Relaxed structures: I4/mcm Hf2Ge(112) on P63/mmc Ru(0001)

1 cell of Hf2Ge(112) on 8 of Ru(0001), with [11-1] along [11-20]; the film is strained by +1.1% and +0.5% in the plane and −0.2% along its normal. The learned potential PET-MAD placed the film on the substrate, for up to three pairs of terminations. DFT then relaxed up to 6 Å on each side of the interface, with the rest of the substrate held and the rest of the film rigid, and the same atoms of each slab alone.

The interface (12 Ge, 24 Hf and 48 Ru atoms), relaxed in r2SCAN+rVV10:
84
Lattice="5.3983 0 0 0 9.3502 0 0 0 38.4" pbc="T T F"
Ru 0.001 1.557 6.838
Ru 2.7 1.557 6.838
Ru 1.35 3.895 6.838
Ru 4.05 3.895 6.838
Ru 0.001 6.232 6.838
Ru 2.7 6.232 6.838
Ru 1.35 8.57 6.838
Ru 4.05 8.57 6.838
Ru 1.35 0.779 8.89
Ru 4.049 0.779 8.89
Ru 0 3.117 8.89
Ru 2.699 3.117 8.89
Ru 1.35 5.455 8.89
Ru 4.049 5.455 8.89
Ru 0 7.792 8.89
Ru 2.699 7.792 8.89
Ru 2.699 1.557 11.042
Ru 5.398 1.557 11.042
Ru 1.349 3.895 11.042
Ru 4.048 3.895 11.042
Ru 2.699 6.232 11.042
Ru 5.398 6.232 11.042
Ru 1.349 8.57 11.042
Ru 4.048 8.57 11.042
Ru 1.354 0.777 13.175
Ru 4.044 0.787 13.171
Ru 2.698 3.129 13.178
Ru 5.396 3.125 13.178
Ru 1.347 5.475 13.188
Ru 4.051 5.474 13.192
Ru 0.002 7.797 13.199
Ru 2.697 7.806 13.197
Ru 0 1.542 15.258
Ru 2.702 1.555 15.284
Ru 1.357 3.925 15.253
Ru 4.045 3.894 15.307
Ru 2.696 6.241 15.331
Ru 0.023 6.282 15.322
Ru 1.316 8.557 15.33
Ru 4.087 8.555 15.308
Ru 0.084 3.08 17.326
Ru 2.604 3.094 17.321
Ru 1.356 0.772 17.398
Ru 4.053 0.766 17.359
Ru 4.073 5.504 17.39
Ru 2.724 7.803 17.404
Ru 1.347 5.435 17.461
Ru 5.387 7.842 18.374
Hf 4.018 3.275 19.382
Ge 5.389 0.889 19.543
Ge 5.395 5.599 19.613
Hf 2.74 0.07 19.704
Hf 2.748 6.408 19.689
Hf 1.409 3.245 20.355
Hf 5.356 7.918 21.164
Ge 1.372 0.905 21.992
Hf 4.082 1.756 22.019
Hf 4.084 4.727 22.041
Ge 1.378 5.586 21.997
Hf 2.814 7.925 22.684
Hf 1.251 3.247 23.591
Hf 5.373 0.029 24.283
Ge 2.672 0.909 24.278
Ge 2.67 5.586 24.28
Hf 5.367 6.468 24.274
Hf 4.1 3.248 24.982
Hf 2.55 7.923 25.859
Ge 3.978 0.911 26.564
Hf 1.277 1.793 26.558
Hf 1.282 4.704 26.566
Ge 3.979 5.585 26.561
Hf 5.397 7.924 27.219
Hf 3.855 3.249 28.204
Hf 2.596 0.027 28.838
Ge 5.32 0.927 28.83
Ge 5.319 5.569 28.831
Hf 2.595 6.469 28.835
Hf 1.303 3.248 29.727
Hf 5.08 7.925 30.299
Hf 3.825 1.656 31.029
Hf 3.826 4.831 31.029
Ge 1.157 0.909 31.26
Ge 1.154 5.584 31.254
Hf 2.45 7.923 31.59

The strained slab of I4/mcm Hf2Ge(112) alone (12 Ge and 24 Hf atoms), relaxed in r2SCAN+rVV10:
36
Lattice="5.3983 0 0 0 9.3502 0 0 0 25.6" pbc="T T F"
Hf 4.094 3.217 6.662
Ge 0.036 0.865 6.854
Ge 0.035 5.567 6.853
Hf 2.741 0.119 7.193
Hf 2.741 6.313 7.192
Hf 1.462 3.217 7.87
Hf 5.372 7.891 8.491
Ge 1.322 0.877 9.4
Hf 4.035 1.757 9.364
Hf 4.035 4.676 9.365
Ge 1.322 5.556 9.4
Hf 2.805 7.892 10.002
Hf 1.26 3.218 10.991
Ge 2.672 0.879 11.658
Ge 2.671 5.556 11.661
Hf 5.368 6.437 11.655
Hf 5.373 9.348 11.663
Hf 4.1 3.217 12.363
Hf 2.55 7.893 13.239
Ge 3.978 0.881 13.944
Hf 1.277 1.762 13.938
Hf 1.283 4.673 13.947
Ge 3.98 5.554 13.942
Hf 5.398 7.894 14.6
Hf 3.856 3.219 15.585
Ge 5.321 0.897 16.211
Ge 5.319 5.539 16.212
Hf 2.596 6.439 16.216
Hf 2.597 9.346 16.219
Hf 1.304 3.218 17.107
Hf 5.08 7.895 17.68
Hf 3.826 1.626 18.41
Hf 3.827 4.801 18.41
Ge 1.158 0.878 18.64
Ge 1.155 5.554 18.635
Hf 2.45 7.892 18.971

The interface (12 Ge, 24 Hf and 48 Ru atoms), relaxed in r2SCAN+rVV10:
84
Lattice="5.3983 0 0 0 9.3502 0 0 0 38.4" pbc="T T F"
Ru 0.001 1.557 6.527
Ru 2.7 1.557 6.527
Ru 1.35 3.895 6.527
Ru 4.05 3.895 6.527
Ru 0.001 6.232 6.527
Ru 2.7 6.232 6.527
Ru 1.35 8.57 6.527
Ru 4.05 8.57 6.527
Ru 1.35 0.779 8.579
Ru 4.049 0.779 8.579
Ru 0 3.117 8.579
Ru 2.699 3.117 8.579
Ru 1.35 5.455 8.579
Ru 4.049 5.455 8.579
Ru 0 7.792 8.579
Ru 2.699 7.792 8.579
Ru 2.699 1.557 10.73
Ru 5.398 1.557 10.73
Ru 1.349 3.895 10.73
Ru 4.048 3.895 10.73
Ru 2.699 6.232 10.73
Ru 5.398 6.232 10.73
Ru 1.349 8.57 10.73
Ru 4.048 8.57 10.73
Ru 1.35 0.784 12.877
Ru 4.05 0.783 12.873
Ru 0.002 3.138 12.868
Ru 2.706 3.142 12.866
Ru 1.359 5.464 12.89
Ru 4.042 5.459 12.896
Ru 2.703 7.787 12.863
Ru 5.395 7.809 12.874
Ru 2.703 1.602 14.93
Ru 5.394 1.566 14.982
Ru 1.335 3.894 14.991
Ru 4.075 3.888 15.034
Ru 0.004 6.227 15.009
Ru 1.38 8.554 14.964
Ru 4.011 8.564 14.975
Ru 2.692 6.245 15.057
Ru 1.396 0.769 16.988
Ru 3.998 0.769 17.043
Ru 5.393 7.914 17.003
Ru 0.022 3.09 17.145
Ru 2.699 3.155 17.091
Ru 1.31 5.406 17.119
Ru 4.086 5.411 17.142
Ru 2.695 7.798 17.214
Ge 2.619 1.599 19.075
Ge 2.699 6.044 19.137
Hf 0.042 0.543 19.239
Hf 0.093 6.844 19.254
Hf 4.413 3.761 19.597
Hf 2.705 8.46 20.695
Ge 4.11 1.503 21.414
Ge 4.087 6.045 21.44
Hf 1.418 2.292 21.509
Hf 1.408 5.221 21.519
Hf 0.129 8.44 22.11
Hf 4.004 3.768 23.018
Hf 2.717 0.551 23.689
Ge 0.013 1.42 23.727
Ge 0.016 6.113 23.733
Hf 2.72 6.983 23.7
Hf 1.457 3.765 24.429
Hf 5.305 8.441 25.305
Ge 1.335 1.429 26.011
Hf 4.032 2.31 26.005
Hf 4.037 5.221 26.013
Ge 1.336 6.102 26.008
Hf 2.752 8.441 26.67
Hf 1.211 3.767 27.581
Hf 5.341 0.543 28.312
Ge 2.656 1.443 28.278
Ge 2.654 6.089 28.282
Hf 5.339 6.988 28.308
Hf 4.078 3.767 29.038
Hf 2.501 8.444 29.752
Hf 1.181 2.301 30.493
Hf 1.182 5.23 30.499
Ge 3.906 1.377 30.782
Ge 3.906 6.155 30.774
Hf 5.315 8.439 31.058
Hf 3.917 3.771 31.929

The strained slab of I4/mcm Hf2Ge(112) alone (12 Ge and 24 Hf atoms), relaxed in r2SCAN+rVV10:
36
Lattice="5.3983 0 0 0 9.3502 0 0 0 25.92" pbc="T T F"
Ge 2.922 1.49 6.518
Ge 2.924 6.112 6.518
Hf 0.203 0.617 6.735
Hf 0.204 6.982 6.735
Hf 4.271 3.8 7.362
Hf 2.742 8.476 8.078
Ge 4.092 1.458 8.866
Hf 1.421 2.342 8.883
Hf 1.422 5.26 8.884
Ge 4.093 6.144 8.865
Hf 0.158 8.476 9.531
Hf 4.008 3.801 10.425
Hf 2.75 0.576 11.161
Ge 0.047 1.456 11.165
Ge 0.046 6.145 11.167
Hf 2.75 7.025 11.161
Hf 1.469 3.801 11.871
Hf 5.317 8.476 12.747
Hf 4.044 2.346 13.446
Ge 1.349 6.138 13.449
Ge 1.347 1.464 13.452
Hf 4.049 5.257 13.454
Hf 2.764 8.477 14.111
Hf 1.223 3.803 15.022
Ge 2.668 1.479 15.719
Ge 2.666 6.125 15.723
Hf 5.351 7.024 15.749
Hf 5.353 0.579 15.753
Hf 4.09 3.802 16.479
Hf 2.513 8.48 17.193
Hf 1.193 2.337 17.934
Hf 1.194 5.266 17.941
Ge 3.918 1.413 18.223
Ge 3.918 6.19 18.216
Hf 5.327 8.474 18.5
Hf 3.929 3.806 19.37

The interface (12 Ge, 24 Hf and 48 Ru atoms), relaxed in r2SCAN+rVV10:
84
Lattice="5.3983 0 0 0 9.3502 0 0 0 38.4" pbc="T T F"
Ru 0.001 1.557 6.823
Ru 2.7 1.557 6.823
Ru 1.35 3.895 6.823
Ru 4.05 3.895 6.823
Ru 0.001 6.232 6.823
Ru 2.7 6.232 6.823
Ru 1.35 8.57 6.823
Ru 4.05 8.57 6.823
Ru 1.35 0.779 8.875
Ru 4.049 0.779 8.875
Ru 0 3.117 8.875
Ru 2.699 3.117 8.875
Ru 1.35 5.455 8.875
Ru 4.049 5.455 8.875
Ru 0 7.792 8.875
Ru 2.699 7.792 8.875
Ru 2.699 1.557 11.027
Ru 5.398 1.557 11.027
Ru 1.349 3.895 11.027
Ru 4.048 3.895 11.027
Ru 2.699 6.232 11.027
Ru 5.398 6.232 11.027
Ru 1.349 8.57 11.027
Ru 4.048 8.57 11.027
Ru 4.049 0.744 13.141
Ru 1.351 0.785 13.18
Ru 0.009 3.159 13.159
Ru 2.694 3.155 13.155
Ru 1.348 5.457 13.195
Ru 4.051 5.46 13.197
Ru 2.73 7.795 13.161
Ru 5.36 7.79 13.164
Ru 2.803 1.626 15.199
Ru 5.308 1.616 15.2
Ru 1.34 8.433 15.199
Ru 1.36 3.89 15.322
Ru 4.053 3.869 15.335
Ru 2.701 6.258 15.286
Ru 0.003 6.229 15.365
Ru 4.035 8.566 15.41
Ru 1.367 0.767 16.918
Ru 1.412 5.428 17.42
Ru 3.955 5.421 17.376
Ru 2.725 3.075 17.528
Ru 5.395 3.096 17.512
Ru 0.035 7.812 17.515
Ru 4.078 0.781 17.59
Ru 2.692 7.79 17.592
Hf 1.334 0.859 19.18
Hf 5.285 5.561 19.558
Ge 1.377 3.385 19.84
Hf 4.055 2.464 19.973
Ge 1.36 7.732 19.952
Hf 4.054 8.643 19.973
Hf 2.77 5.539 20.843
Hf 1.343 0.862 21.863
Ge 2.759 3.215 22.392
Hf 0.049 4.072 22.393
Hf 0.037 6.986 22.406
Ge 2.756 7.853 22.4
Hf 4.168 0.86 23.135
Hf 2.625 5.531 23.992
Hf 1.35 2.314 24.698
Ge 4.048 3.195 24.693
Ge 4.046 7.872 24.695
Hf 1.345 8.753 24.69
Hf 0.077 5.533 25.398
Hf 3.926 0.859 26.274
Ge 5.345 3.204 26.966
Hf 2.64 4.083 26.95
Hf 2.644 6.981 26.957
Ge 5.348 7.864 26.964
Hf 1.386 0.86 27.686
Hf 5.223 5.535 28.584
Hf 3.965 2.319 29.239
Hf 3.961 8.746 29.233
Ge 1.286 3.213 29.257
Ge 1.285 7.855 29.258
Hf 2.673 5.535 30.088
Hf 1.262 0.863 30.762
Hf 5.152 4.036 31.393
Hf 5.156 7.021 31.391
Ge 2.468 3.193 31.59
Ge 2.471 7.876 31.586

The strained slab of I4/mcm Hf2Ge(112) alone (12 Ge and 24 Hf atoms), relaxed in r2SCAN+rVV10:
36
Lattice="5.3983 0 0 0 9.3502 0 0 0 25.92" pbc="T T F"
Hf 1.496 0.801 6.522
Hf 5.343 5.476 7.431
Ge 1.352 3.2 7.614
Ge 1.352 7.753 7.614
Hf 4.093 2.248 7.965
Hf 4.092 8.703 7.963
Hf 2.753 5.476 8.718
Hf 1.256 0.801 9.417
Hf 5.394 4.016 10.134
Hf 5.394 6.936 10.135
Ge 2.68 3.12 10.188
Ge 2.681 7.832 10.187
Hf 4.135 0.801 10.89
Hf 2.604 5.476 11.787
Hf 1.318 2.257 12.476
Ge 4.016 3.138 12.471
Ge 4.014 7.815 12.473
Hf 1.313 8.696 12.468
Hf 0.045 5.476 13.175
Hf 3.893 0.802 14.052
Ge 5.313 3.147 14.744
Hf 2.608 4.026 14.728
Hf 2.611 6.924 14.734
Ge 5.315 7.807 14.742
Hf 1.353 0.803 15.464
Hf 5.191 5.478 16.362
Hf 3.933 2.262 17.017
Ge 1.254 3.156 17.035
Ge 1.253 7.798 17.036
Hf 3.929 8.689 17.011
Hf 2.641 5.478 17.866
Hf 1.23 0.806 18.54
Hf 5.12 3.979 19.171
Hf 5.124 6.965 19.169
Ge 2.435 3.136 19.368
Ge 2.439 7.819 19.364
